Relaxed structures from a DFT study of an O vacancy holding one H in amorphous In-Zn oxide (In:Zn = 1:2)

They can include metastable forms and reference structures, such as a clean host or a free molecule. Learned potentials proposed many of the starting structures, and made any amorphous part.

A periodic cell (HIn24O83Zn48, charge +1), relaxed in r2SCAN:
156
Lattice="12.5277 0 0 0 12.5277 0 0 0 12.5277" pbc="T T T"
Zn 10.693 7.658 0.008
In 5.337 1.022 0.199
Zn 10.267 2.452 0.157
O 1.96 6.654 0.315
O 10.81 11.77 0.312
O 5.588 3.253 0.504
O 9.156 6.607 0.549
Zn 4.598 7.757 0.465
O 6.58 8.473 0.531
O 7.378 1.122 0.81
O 1.413 12.454 0.775
O 9.035 3.811 0.993
O 11.51 9.056 1.001
O 7.981 10.884 1.107
In 2.87 2.766 1.175
Zn 12.189 0.234 1.423
Zn 5.126 5.096 1.353
O 11.111 1.781 1.81
In 7.239 3.103 1.841
In 0.98 9.48 1.795
O 0.049 5.233 1.913
O 3.067 10.287 1.863
Zn 10.444 10.544 1.922
O 4.052 1.098 1.974
Zn 12.267 3.322 1.996
Zn 8.744 5.628 2.172
Zn 7.597 9.175 2.156
Zn 2.638 12.205 2.242
O 3.53 4.469 2.298
O 4.229 7.269 2.302
O 6.794 5.314 2.369
In 2.164 6.163 2.36
In 7.932 0.048 2.516
O 1.355 2.294 2.499
O 12.346 11.067 2.655
O 9.311 9.475 3.104
O 1.816 8.133 3.163
Zn 3.714 8.946 3.223
O 6.13 12.167 3.322
O 8.425 2.088 3.353
Zn 5.8 6.738 3.39
O 9.757 12.181 3.433
O 6.632 8.432 3.628
O 5.925 2.946 3.708
O 9.741 5.957 3.735
In 4.791 1.187 3.929
Zn 10.124 7.955 3.869
H 2.472 12.302 3.924
In 10.428 1.711 4.014
In 11.859 5.565 3.968
O 11.766 3.393 4.068
Zn 4.417 4.17 4.059
O 1.561 5.209 4.304
In 1.335 3.03 4.418
O 11.896 7.605 4.407
Zn 9.142 10.776 4.645
Zn 5.811 10.916 4.713
In 12.164 11.345 4.665
O 3.41 2.66 4.932
O 4.291 9.702 4.919
O 4.573 5.903 4.969
Zn 1.002 8.376 4.965
In 7.603 2.966 5.095
Zn 7.448 8.684 5.313
O 11.638 0.641 5.437
O 1.174 10.244 5.38
O 7.455 4.996 5.605
O 4.657 12.439 5.575
O 9.18 7.949 5.65
O 7.505 10.686 5.704
In 2.898 11.32 5.668
Zn 2.645 5.817 5.82
O 9.6 2.769 5.889
O 10.622 10.539 5.899
In 9.268 5.891 5.998
O 11.267 5.344 6.112
O 0.849 2.815 6.465
Zn 11.455 3.42 6.481
O 1.557 7.291 6.539
O 6.871 1.827 6.638
In 5.911 6.026 6.555
O 6.415 8.043 6.836
Zn 4.71 8.971 6.789
Zn 10.171 8.954 6.947
In 2.903 2.611 7.018
Zn 10.879 12.169 7.035
Zn 12.382 6.554 7.149
O 2.245 0.447 7.234
Zn 5.448 0.572 7.179
O 2.977 4.731 7.408
O 3.263 10.08 7.414
Zn 9.169 2.031 7.688
In 7.806 11.293 7.757
O 9.31 0.123 7.985
Zn 2.349 8.231 8.029
O 4.582 2.08 8.124
Zn 6.29 3.083 8.051
O 8.808 6.429 8.097
O 11.482 8.14 8.119
O 12.513 11.695 8.122
In 0.47 1.337 8.222
O 4.192 7.494 8.232
O 11.192 2.446 8.288
O 6.032 5.002 8.304
O 8.806 9.566 8.277
O 5.882 11.614 8.346
Zn 7.644 7.985 8.465
In 2.089 11.277 8.629
O 12.224 5.337 8.748
Zn 1.533 4.83 8.893
Zn 4.122 5.521 8.876
Zn 12.104 9.853 8.876
O 8.012 2.936 9.02
O 1.801 2.818 9.24
Zn 8.076 4.945 9.189
O 1.415 9.295 9.371
In 10.764 6.778 9.612
Zn 11.213 3.77 9.695
Zn 4.769 8.151 9.932
In 3.783 2.172 10.049
O 2.377 6.288 9.962
O 3.154 12.31 10.046
Zn 5.154 12.034 10.053
O 9.85 5.002 10.196
O 6.654 8.419 10.162
Zn 9.317 9.894 10.163
O 4.23 4.168 10.318
O 11.1 10.684 10.32
Zn 7.817 1.619 10.439
O 0.333 0.879 10.499
O 5.911 1.288 10.644
Zn 11.082 0.123 10.685
O 9.495 8.078 10.849
O 8.031 11.233 10.768
Zn 0.792 2.707 11.113
O 7.413 5.286 11.059
In 1.591 7.933 11.143
O 9.543 1.251 11.264
O 12.119 6.935 11.342
Zn 5.789 4.398 11.39
Zn 1.947 0.179 11.54
O 3.78 8.694 11.465
Zn 3.052 5.341 11.614
O 11.652 3.573 11.687
In 7.644 7.254 11.671
O 3.354 1.609 11.986
Zn 9.212 4.862 11.959
In 6.697 10.243 11.974
Zn 11.94 10.306 12.012
O 4.99 11.428 12.002
O 4.853 6.009 12.212
O 1.31 9.787 12.209
O 1.785 3.921 12.259
Zn 8.91 12.174 12.307
Zn 0.258 5.354 12.445
Zn 3.315 10.352 12.43

A periodic cell (HIn24O83Zn48, charge +1), relaxed in HSE06:
156
Lattice="12.5277 0 0 0 12.5277 0 0 0 12.5277" pbc="T T T"
Zn 10.692 7.664 0.012
In 5.332 1.051 0.197
Zn 10.273 2.469 0.155
O 1.953 6.646 0.321
O 10.815 11.773 0.317
O 5.616 3.258 0.493
O 9.141 6.626 0.541
Zn 4.621 7.744 0.471
O 6.6 8.483 0.511
O 7.359 1.115 0.829
O 1.416 12.452 0.771
O 9.018 3.816 0.966
O 11.51 9.061 1.008
In 2.859 2.768 1.181
O 7.984 10.896 1.162
Zn 12.191 0.231 1.425
Zn 5.128 5.07 1.359
O 11.119 1.789 1.808
In 7.245 3.101 1.837
In 0.976 9.496 1.789
O 0.055 5.234 1.932
O 3.054 10.29 1.865
Zn 10.448 10.551 1.932
O 4.053 1.118 1.969
Zn 12.28 3.319 2.019
Zn 8.742 5.626 2.161
Zn 7.626 9.156 2.169
Zn 2.645 12.213 2.236
O 3.524 4.464 2.298
O 4.217 7.274 2.31
O 6.793 5.301 2.375
In 2.164 6.162 2.357
In 7.909 0.065 2.537
O 1.368 2.298 2.516
O 12.345 11.066 2.666
O 1.786 8.13 3.141
O 9.339 9.46 3.113
Zn 3.69 8.95 3.22
O 8.432 2.102 3.341
O 6.117 12.184 3.333
Zn 5.791 6.736 3.381
O 9.73 12.193 3.429
O 6.641 8.416 3.619
O 5.927 2.926 3.706
O 9.765 5.958 3.714
In 4.776 1.19 3.927
Zn 10.154 7.946 3.885
H 2.483 12.321 3.939
In 10.428 1.702 4.003
In 11.865 5.55 3.979
O 11.775 3.38 4.078
Zn 4.42 4.155 4.056
O 1.57 5.204 4.302
In 1.345 3.035 4.425
O 11.9 7.564 4.495
Zn 9.165 10.77 4.64
Zn 5.802 10.924 4.712
In 12.184 11.345 4.67
O 3.408 2.658 4.944
O 4.287 9.7 4.918
O 4.59 5.881 4.979
Zn 1.015 8.37 4.967
In 7.609 2.946 5.085
Zn 7.444 8.678 5.308
O 1.196 10.249 5.348
O 11.634 0.627 5.41
O 7.493 4.971 5.573
O 9.176 7.942 5.647
O 4.642 12.446 5.572
O 7.508 10.678 5.683
In 2.908 11.313 5.677
Zn 2.65 5.812 5.826
O 9.598 2.721 5.871
O 10.644 10.531 5.891
In 9.28 5.893 5.98
O 11.253 5.311 6.112
O 0.859 2.792 6.459
Zn 11.454 3.383 6.46
In 5.967 5.995 6.517
O 1.561 7.285 6.548
O 6.848 1.839 6.619
O 6.393 8.013 6.804
Zn 4.674 8.929 6.777
Zn 10.157 8.951 6.947
In 2.898 2.603 7.021
Zn 10.89 12.165 7.025
Zn 12.356 6.562 7.122
Zn 5.433 0.579 7.178
O 2.243 0.448 7.257
O 2.957 4.716 7.411
O 3.254 10.088 7.414
Zn 9.171 2.016 7.681
In 7.8 11.288 7.717
O 9.299 0.105 7.948
Zn 6.285 3.073 8.046
O 8.769 6.406 8.045
O 4.563 2.08 8.137
O 11.468 8.143 8.127
Zn 2.334 8.219 8.055
O 12.521 11.706 8.132
In 0.483 1.338 8.246
O 11.205 2.434 8.286
O 6.014 4.99 8.261
O 4.177 7.512 8.252
O 8.782 9.572 8.265
Zn 7.632 7.97 8.432
O 5.913 11.648 8.356
In 2.093 11.274 8.632
O 12.226 5.357 8.744
Zn 4.125 5.527 8.845
Zn 1.531 4.841 8.89
Zn 12.109 9.858 8.892
O 8.014 2.933 9.008
Zn 8.08 4.949 9.176
O 1.798 2.821 9.255
O 1.413 9.301 9.386
In 10.803 6.786 9.632
Zn 11.204 3.79 9.674
Zn 4.779 8.167 9.946
O 2.365 6.3 9.97
In 3.781 2.203 10.055
O 6.663 8.379 10.126
Zn 9.296 9.896 10.15
Zn 5.152 12.056 10.059
O 3.148 12.28 10.059
O 9.851 5.032 10.182
O 4.237 4.187 10.306
O 11.087 10.684 10.324
Zn 7.817 1.63 10.438
O 0.326 0.888 10.505
Zn 11.08 0.122 10.691
O 5.907 1.303 10.655
O 9.516 8.081 10.836
O 8.027 11.208 10.83
O 7.409 5.323 11.037
Zn 0.783 2.722 11.114
In 1.599 7.93 11.161
O 9.536 1.251 11.274
Zn 5.791 4.427 11.388
O 12.127 6.944 11.356
Zn 1.942 0.204 11.534
O 3.783 8.691 11.484
Zn 3.049 5.343 11.607
In 7.664 7.288 11.637
O 11.648 3.587 11.672
Zn 9.189 4.893 11.945
O 3.356 1.63 11.98
Zn 11.931 10.302 12.014
O 4.99 11.448 12.023
In 6.694 10.298 12.067
O 4.84 5.995 12.233
O 1.303 9.773 12.216
O 1.789 3.917 12.272
Zn 8.92 12.18 12.328
Zn 3.314 10.347 12.434
Zn 0.268 5.355 12.46

A periodic cell (In24O84Zn48), relaxed in r2SCAN:
156
Lattice="12.5277 0 0 0 12.5277 0 0 0 12.5277" pbc="T T T"
In 5.3 1.019 0.216
Zn 10.287 2.496 0.153
O 1.949 6.672 0.314
O 10.789 11.801 0.26
O 5.575 3.248 0.502
O 9.156 6.61 0.534
Zn 4.609 7.763 0.468
O 6.593 8.463 0.512
O 1.328 12.34 0.719
O 7.353 1.102 0.791
O 11.498 9.082 0.931
O 9.008 3.816 0.975
O 8 10.859 1.119
In 2.852 2.791 1.203
Zn 12.147 0.253 1.408
Zn 5.137 5.098 1.372
In 0.972 9.55 1.726
O 11.097 1.816 1.809
In 7.211 3.114 1.842
O 0.02 5.22 1.917
O 3.056 10.365 1.865
Zn 10.414 10.542 1.879
O 4.004 1.096 1.988
Zn 12.335 3.321 2.101
Zn 7.628 9.122 2.146
Zn 8.789 5.612 2.175
O 3.523 4.495 2.265
O 4.214 7.311 2.308
Zn 2.512 12.281 2.255
O 1.328 2.171 2.443
O 6.819 5.316 2.361
In 2.16 6.223 2.363
In 7.865 0.029 2.512
O 12.269 11.044 2.617
O 1.769 8.234 3.123
O 9.356 9.404 3.074
Zn 3.678 8.997 3.203
O 8.362 2.087 3.33
O 6.054 12.142 3.273
Zn 5.765 6.709 3.408
O 9.701 12.196 3.373
O 6.646 8.39 3.608
O 5.854 2.964 3.729
O 9.829 5.897 3.726
Zn 10.214 7.905 3.848
In 4.757 1.18 3.945
In 10.374 1.695 3.953
In 11.989 5.463 4.04
O 11.877 3.252 4.147
Zn 4.211 4.115 4.072
O 1.616 5.423 4.246
O 1.937 12.457 4.156
In 1.145 1.943 4.523
O 11.907 7.514 4.563
Zn 9.255 10.747 4.588
In 12.47 11.317 4.625
Zn 5.821 10.898 4.694
O 3.297 2.557 4.909
O 4.292 9.691 4.915
O 4.599 5.854 4.956
Zn 1.045 8.304 4.969
In 7.571 2.964 5.084
O 11.788 0.653 5.25
Zn 7.488 8.676 5.271
O 7.507 4.989 5.607
O 9.22 7.955 5.622
O 1.214 10.098 5.628
O 7.561 10.683 5.616
O 4.688 12.398 5.572
In 2.911 11.305 5.719
O 9.596 2.69 5.833
Zn 2.627 5.783 5.809
O 10.753 10.556 5.799
In 9.318 5.898 5.967
O 11.284 5.27 6.143
Zn 11.481 3.345 6.413
O 0.838 2.652 6.517
In 5.942 6.009 6.527
O 6.844 1.821 6.621
O 1.586 7.261 6.594
O 6.447 8.031 6.797
Zn 4.74 8.947 6.77
Zn 10.231 9.002 6.878
Zn 10.982 12.177 6.909
In 2.9 2.641 6.999
Zn 12.378 6.564 7.12
Zn 5.408 0.579 7.184
O 2.304 0.439 7.296
O 2.971 4.731 7.413
O 3.379 10.089 7.493
Zn 9.205 2.031 7.682
In 7.843 11.325 7.652
O 9.383 0.113 7.823
Zn 6.294 3.075 8.039
Zn 2.384 8.263 8.011
O 4.572 2.104 8.125
O 8.823 6.437 8.071
O 11.483 8.157 8.096
O 0.008 11.724 8.099
O 4.223 7.482 8.233
O 8.832 9.597 8.219
In 0.488 1.342 8.297
O 11.182 2.451 8.283
O 6.045 4.996 8.284
Zn 7.677 8.008 8.426
O 5.958 11.665 8.351
In 2.121 11.274 8.642
O 12.233 5.363 8.754
Zn 12.115 9.878 8.829
Zn 1.537 4.859 8.909
Zn 4.139 5.528 8.87
O 8.022 2.932 8.995
Zn 8.075 4.955 9.161
O 1.797 2.851 9.283
O 1.419 9.311 9.35
In 10.764 6.795 9.586
Zn 11.212 3.797 9.666
Zn 4.783 8.175 9.922
O 2.397 6.298 9.974
Zn 5.189 12.047 10.049
In 3.778 2.181 10.056
O 6.676 8.43 10.13
Zn 9.316 9.922 10.118
O 3.178 12.318 10.067
O 9.839 5.021 10.178
O 4.232 4.18 10.318
O 11.102 10.707 10.276
O 0.321 0.896 10.515
Zn 7.795 1.663 10.454
Zn 11.067 0.138 10.724
O 5.893 1.318 10.656
O 9.495 8.099 10.817
O 8.043 11.248 10.779
O 7.404 5.29 11.036
Zn 0.79 2.732 11.128
In 1.589 7.931 11.126
O 9.526 1.294 11.261
O 12.117 6.934 11.326
Zn 5.785 4.405 11.398
Zn 1.944 0.184 11.539
O 3.806 8.71 11.467
Zn 3.051 5.349 11.63
In 7.654 7.26 11.639
O 11.644 3.599 11.657
Zn 9.203 4.867 11.941
O 3.324 1.623 12.001
In 6.718 10.247 11.982
Zn 11.941 10.325 11.963
O 5.013 11.435 11.999
O 4.853 6.008 12.229
O 1.322 9.784 12.154
O 1.78 3.941 12.276
Zn 8.877 12.225 12.316
Zn 3.33 10.371 12.435
Zn 0.24 5.356 12.465
Zn 10.689 7.661 12.505

A periodic cell (In24O84Zn48), relaxed in HSE06:
156
Lattice="12.5277 0 0 0 12.5277 0 0 0 12.5277" pbc="T T T"
In 5.301 1.045 0.214
Zn 10.295 2.509 0.151
O 1.94 6.663 0.325
O 10.792 11.8 0.271
O 5.614 3.251 0.488
O 9.141 6.628 0.525
Zn 4.632 7.749 0.473
O 6.614 8.475 0.492
O 1.337 12.361 0.714
O 7.343 1.091 0.81
O 9 3.821 0.947
O 11.497 9.082 0.939
In 2.836 2.782 1.209
O 8.001 10.869 1.176
Zn 12.151 0.251 1.406
Zn 5.138 5.061 1.375
In 0.967 9.553 1.725
O 11.103 1.82 1.809
In 7.226 3.112 1.835
O 0.018 5.215 1.934
O 3.04 10.367 1.867
Zn 10.423 10.543 1.89
O 4.008 1.109 1.984
Zn 12.343 3.316 2.127
Zn 8.788 5.613 2.164
Zn 7.658 9.103 2.16
O 3.517 4.479 2.264
O 4.205 7.314 2.314
Zn 2.511 12.287 2.255
O 6.819 5.299 2.362
In 2.168 6.221 2.363
In 7.857 0.046 2.534
O 1.337 2.171 2.463
O 12.28 11.042 2.624
O 1.745 8.228 3.106
O 9.383 9.398 3.087
Zn 3.656 9 3.2
O 8.376 2.102 3.319
O 6.056 12.164 3.291
Zn 5.758 6.704 3.396
O 9.684 12.209 3.388
O 6.663 8.367 3.6
O 5.863 2.945 3.722
O 9.849 5.903 3.706
In 4.752 1.185 3.943
In 10.38 1.689 3.949
Zn 10.234 7.898 3.871
In 11.998 5.46 4.046
Zn 4.222 4.101 4.066
O 11.884 3.242 4.159
O 1.619 5.448 4.241
O 1.942 12.461 4.163
In 1.152 1.928 4.532
O 11.904 7.488 4.639
Zn 9.266 10.745 4.591
In 12.472 11.32 4.623
Zn 5.809 10.912 4.698
O 3.301 2.554 4.921
O 4.288 9.692 4.911
O 4.614 5.832 4.962
Zn 1.051 8.296 4.968
In 7.579 2.945 5.072
O 11.792 0.644 5.235
Zn 7.479 8.671 5.272
O 7.542 4.964 5.57
O 9.21 7.947 5.624
O 1.222 10.103 5.589
O 7.556 10.675 5.607
O 4.667 12.406 5.565
In 2.908 11.302 5.719
O 9.595 2.65 5.819
Zn 2.633 5.79 5.811
O 10.762 10.55 5.801
In 9.329 5.897 5.949
O 11.273 5.245 6.136
Zn 11.484 3.322 6.397
O 0.849 2.625 6.517
In 5.996 5.978 6.486
O 6.81 1.834 6.594
O 1.588 7.26 6.603
O 6.417 8 6.769
Zn 4.702 8.911 6.758
Zn 10.214 8.997 6.882
Zn 10.988 12.166 6.912
In 2.899 2.639 6.999
Zn 12.353 6.58 7.088
Zn 5.391 0.582 7.18
O 2.305 0.436 7.316
O 2.952 4.72 7.411
O 3.364 10.098 7.481
In 7.835 11.318 7.627
Zn 9.218 2.018 7.677
O 9.368 0.098 7.799
Zn 6.288 3.065 8.028
O 8.788 6.412 8.021
Zn 2.366 8.254 8.038
O 4.554 2.102 8.138
O 11.467 8.162 8.108
O 0.014 11.735 8.11
O 6.028 4.983 8.238
O 8.806 9.599 8.212
In 0.503 1.343 8.307
O 11.196 2.442 8.28
O 4.203 7.502 8.257
Zn 7.664 7.989 8.393
O 5.984 11.697 8.36
In 2.128 11.272 8.643
O 12.231 5.381 8.742
Zn 4.143 5.535 8.835
Zn 12.121 9.882 8.85
Zn 1.535 4.873 8.902
O 8.024 2.928 8.978
Zn 8.079 4.957 9.147
O 1.796 2.853 9.293
O 1.42 9.32 9.368
Zn 11.205 3.815 9.645
In 10.801 6.799 9.604
Zn 4.792 8.193 9.938
O 2.38 6.308 9.987
In 3.78 2.217 10.062
O 6.684 8.386 10.091
Zn 9.295 9.919 10.11
Zn 5.185 12.071 10.056
O 3.174 12.285 10.081
O 9.841 5.047 10.163
O 4.241 4.202 10.303
O 11.088 10.707 10.283
Zn 7.799 1.673 10.445
O 0.316 0.905 10.513
Zn 11.066 0.138 10.717
O 5.895 1.333 10.665
O 9.515 8.097 10.805
O 8.038 11.219 10.839
O 7.401 5.327 11.013
Zn 0.783 2.747 11.123
In 1.596 7.928 11.147
O 9.522 1.29 11.266
O 12.125 6.94 11.339
Zn 5.788 4.434 11.394
Zn 1.939 0.213 11.529
O 3.809 8.71 11.488
O 11.641 3.609 11.641
Zn 3.046 5.35 11.625
In 7.673 7.294 11.606
Zn 9.181 4.899 11.927
O 3.335 1.642 11.992
Zn 11.931 10.322 11.969
O 5.014 11.457 12.02
In 6.712 10.303 12.079
O 1.311 9.772 12.166
O 1.784 3.931 12.288
O 4.839 5.993 12.252
Zn 8.889 12.229 12.333
Zn 3.325 10.37 12.44
Zn 0.25 5.355 12.483
Zn 10.688 7.665 12.508

A periodic cell (HIn24O83Zn48, charge -1), relaxed in r2SCAN:
156
Lattice="12.5277 0 0 0 12.5277 0 0 0 12.5277" pbc="T T T"
Zn 10.744 7.662 0.043
In 5.355 1.053 0.132
Zn 10.296 2.447 0.133
O 2.007 6.659 0.306
O 10.919 11.786 0.312
O 5.588 3.263 0.462
Zn 4.618 7.752 0.458
O 6.611 8.459 0.513
O 9.202 6.6 0.562
O 7.355 1.147 0.84
O 1.495 12.237 0.775
O 9.039 3.769 1.001
O 11.567 9.078 1.014
O 7.98 10.858 1.089
In 2.895 2.786 1.154
Zn 5.145 5.129 1.346
Zn 12.327 0.244 1.494
O 11.162 1.787 1.761
In 1.055 9.598 1.802
O 3.235 10.208 1.767
O 4.127 1.135 1.912
In 7.204 3.109 1.854
O 0.04 5.228 1.888
Zn 10.549 10.55 2.003
Zn 12.359 3.335 2.058
Zn 2.88 12.123 2.13
O 3.535 4.486 2.226
Zn 8.828 5.576 2.187
Zn 7.65 9.113 2.151
O 6.854 5.281 2.312
O 4.305 7.225 2.298
O 1.348 2.162 2.361
In 2.191 6.232 2.364
In 7.855 0.002 2.49
O 12.376 11.097 2.752
O 9.361 9.404 3.099
O 1.889 8.246 3.157
Zn 3.814 8.919 3.21
O 6.062 12.103 3.274
O 9.719 12.155 3.28
O 8.352 2.112 3.442
Zn 5.862 6.618 3.462
O 6.687 8.345 3.62
O 5.822 2.984 3.727
O 9.851 5.848 3.735
In 10.367 1.69 3.803
H 2.888 12.137 3.802
In 4.78 1.163 3.921
Zn 10.173 7.854 3.865
In 12.016 5.497 4.018
O 11.809 3.258 4.111
Zn 4.128 4.116 4.063
O 1.64 5.354 4.213
O 11.965 7.583 4.344
In 1.07 1.925 4.462
Zn 9.294 10.765 4.601
Zn 5.885 10.893 4.726
O 3.252 2.495 4.847
In 12.354 11.723 4.781
Zn 0.978 8.481 4.933
O 4.365 9.676 4.921
O 4.526 5.86 4.957
In 7.497 3.151 5.101
Zn 7.563 8.616 5.274
O 7.346 5.244 5.389
O 1.201 10.327 5.439
O 11.12 0.835 5.593
O 7.609 10.655 5.638
O 4.757 12.419 5.598
O 9.264 7.838 5.667
In 2.991 11.297 5.661
Zn 2.588 5.852 5.784
O 10.744 10.59 5.87
In 9.316 5.708 6.005
O 11.4 5.341 6.103
O 9.377 3.399 6.15
Zn 11.437 3.365 6.388
O 0.788 2.66 6.499
In 5.853 6.1 6.545
O 1.565 7.366 6.529
O 6.885 1.916 6.636
O 6.48 8.096 6.83
Zn 4.789 9.011 6.804
In 2.856 2.636 6.937
Zn 10.255 8.961 6.857
Zn 12.418 6.585 7.148
Zn 10.741 12.158 7.119
O 2.263 0.413 7.199
Zn 5.492 0.629 7.184
O 2.926 4.737 7.375
O 3.336 10.079 7.439
Zn 9.123 2.134 7.677
In 7.802 11.26 7.699
O 9.171 0.206 8.037
Zn 2.401 8.262 7.998
O 4.545 2.118 8.069
Zn 6.266 3.111 8.094
O 8.852 6.39 8.101
O 11.499 8.158 8.12
O 12.473 11.736 8.108
In 0.43 1.346 8.243
O 4.236 7.458 8.185
O 8.874 9.577 8.232
O 11.141 2.45 8.299
O 6.035 5.034 8.268
O 5.888 11.612 8.305
Zn 7.731 7.966 8.425
In 2.086 11.289 8.584
O 12.23 5.368 8.77
Zn 4.111 5.487 8.843
Zn 1.522 4.829 8.887
Zn 12.123 9.867 8.858
O 7.958 2.952 9.095
O 1.779 2.822 9.24
Zn 8.107 4.94 9.203
O 1.441 9.313 9.344
In 10.782 6.788 9.612
Zn 11.208 3.783 9.675
O 2.407 6.276 9.943
Zn 4.836 8.093 9.893
In 3.75 2.151 10
Zn 5.153 12.012 10.011
O 3.161 12.313 10.015
O 6.714 8.399 10.125
Zn 9.349 9.893 10.13
O 9.868 5.02 10.228
O 4.251 4.14 10.284
O 11.133 10.674 10.325
Zn 7.856 1.529 10.407
O 0.368 0.865 10.529
O 5.918 1.262 10.589
Zn 11.135 0.107 10.771
O 8.069 11.214 10.776
O 9.535 8.093 10.86
Zn 0.801 2.713 11.106
O 7.433 5.293 11.069
In 1.618 7.911 11.122
O 9.55 1.198 11.298
O 12.146 6.937 11.348
Zn 5.805 4.397 11.363
O 3.835 8.658 11.409
Zn 1.969 0.153 11.547
Zn 3.08 5.336 11.604
O 11.659 3.559 11.658
In 7.696 7.255 11.665
O 3.338 1.607 11.954
Zn 9.221 4.844 11.982
In 6.71 10.233 11.961
Zn 11.986 10.285 12.012
O 5.011 11.422 11.951
O 1.802 3.936 12.224
O 4.875 6.011 12.175
O 1.356 9.744 12.178
Zn 3.343 10.321 12.333
Zn 9.003 12.084 12.33
Zn 0.279 5.347 12.451

A periodic cell (HIn24O83Zn48, charge -1), relaxed in HSE06:
156
Lattice="12.5277 0 0 0 12.5277 0 0 0 12.5277" pbc="T T T"
Zn 10.74 7.662 0.038
In 5.357 1.087 0.128
Zn 10.309 2.463 0.135
O 2 6.652 0.312
O 10.92 11.785 0.314
O 5.633 3.272 0.443
Zn 4.639 7.742 0.462
O 6.632 8.471 0.492
O 9.181 6.621 0.554
O 1.496 12.256 0.764
O 7.343 1.139 0.862
O 9.029 3.775 0.977
O 11.56 9.077 1.012
O 7.986 10.869 1.149
In 2.887 2.79 1.153
Zn 5.153 5.093 1.34
Zn 12.32 0.232 1.495
O 11.172 1.792 1.765
In 1.042 9.614 1.795
O 3.207 10.226 1.773
O 4.137 1.157 1.891
In 7.217 3.105 1.853
O 0.043 5.227 1.907
Zn 10.549 10.548 2.013
Zn 12.382 3.33 2.098
Zn 2.872 12.149 2.121
O 3.539 4.48 2.221
Zn 8.83 5.573 2.177
Zn 7.681 9.098 2.167
O 6.852 5.266 2.316
O 4.287 7.243 2.305
O 1.377 2.177 2.375
In 2.199 6.233 2.36
In 7.842 0.021 2.518
O 12.369 11.09 2.75
O 1.846 8.246 3.13
O 9.387 9.39 3.121
Zn 3.77 8.934 3.207
O 6.06 12.117 3.292
O 9.702 12.162 3.275
O 8.373 2.122 3.432
Zn 5.847 6.624 3.436
O 6.699 8.331 3.611
O 5.83 2.946 3.722
O 9.88 5.847 3.714
In 10.378 1.678 3.798
H 2.942 12.191 3.804
In 4.753 1.149 3.913
Zn 10.198 7.843 3.896
In 12.032 5.486 4.033
O 11.826 3.234 4.121
Zn 4.144 4.092 4.053
O 1.649 5.389 4.204
In 1.081 1.849 4.462
O 11.959 7.548 4.478
Zn 9.324 10.771 4.606
Zn 5.871 10.898 4.733
In 12.394 11.777 4.768
O 3.255 2.488 4.857
Zn 0.99 8.488 4.937
O 4.353 9.673 4.922
O 4.545 5.834 4.959
In 7.505 3.115 5.095
Zn 7.562 8.611 5.271
O 7.382 5.201 5.351
O 1.219 10.346 5.392
O 11.032 0.857 5.609
O 7.611 10.648 5.625
O 4.74 12.415 5.601
O 9.252 7.817 5.674
In 2.992 11.295 5.686
Zn 2.598 5.858 5.784
O 10.773 10.593 5.869
In 9.331 5.681 5.988
O 11.396 5.291 6.098
O 9.364 3.381 6.152
Zn 11.432 3.3 6.35
O 0.801 2.62 6.502
In 5.915 6.057 6.495
O 1.57 7.363 6.542
O 6.854 1.915 6.621
O 6.451 8.055 6.794
Zn 4.738 8.95 6.783
Zn 10.244 8.961 6.846
In 2.851 2.633 6.932
Zn 12.385 6.597 7.101
Zn 10.745 12.154 7.112
O 2.28 0.406 7.239
Zn 5.465 0.631 7.188
O 2.906 4.725 7.37
O 3.322 10.08 7.445
Zn 9.143 2.115 7.676
In 7.795 11.257 7.67
O 9.162 0.182 8.037
Zn 2.378 8.251 8.032
O 4.523 2.123 8.082
Zn 6.266 3.101 8.083
O 8.825 6.355 8.052
O 11.484 8.163 8.123
O 12.484 11.748 8.125
O 6.011 5.018 8.219
O 4.214 7.481 8.211
O 8.846 9.578 8.216
In 0.448 1.347 8.252
O 11.157 2.433 8.31
O 5.917 11.643 8.323
Zn 7.723 7.941 8.383
In 2.09 11.284 8.598
O 12.23 5.391 8.759
Zn 4.112 5.499 8.803
Zn 1.518 4.845 8.878
Zn 12.121 9.873 8.869
O 7.962 2.949 9.082
Zn 8.12 4.936 9.193
O 1.774 2.832 9.255
O 1.43 9.323 9.364
In 10.816 6.794 9.622
Zn 11.206 3.805 9.652
O 2.39 6.293 9.949
Zn 4.846 8.114 9.907
In 3.744 2.192 10.002
Zn 5.151 12.036 10.023
O 3.157 12.279 10.036
O 6.726 8.348 10.078
Zn 9.324 9.889 10.113
O 9.874 5.046 10.22
O 4.257 4.167 10.267
O 11.113 10.675 10.325
Zn 7.861 1.544 10.407
O 0.36 0.876 10.529
O 5.922 1.277 10.601
Zn 11.127 0.109 10.755
O 9.554 8.09 10.842
O 8.066 11.182 10.843
O 7.432 5.329 11.044
Zn 0.793 2.728 11.104
In 1.619 7.91 11.144
O 9.546 1.199 11.309
Zn 5.81 4.426 11.351
O 12.152 6.942 11.358
O 3.836 8.661 11.427
Zn 1.962 0.188 11.539
O 11.657 3.573 11.645
Zn 3.077 5.343 11.592
In 7.711 7.289 11.627
O 3.345 1.634 11.938
Zn 9.199 4.876 11.971
Zn 11.97 10.283 12.011
O 5.011 11.444 11.975
In 6.706 10.294 12.066
O 1.81 3.936 12.23
O 4.866 6.001 12.193
O 1.344 9.737 12.187
Zn 3.337 10.319 12.342
Zn 9.016 12.089 12.351
Zn 0.288 5.344 12.47
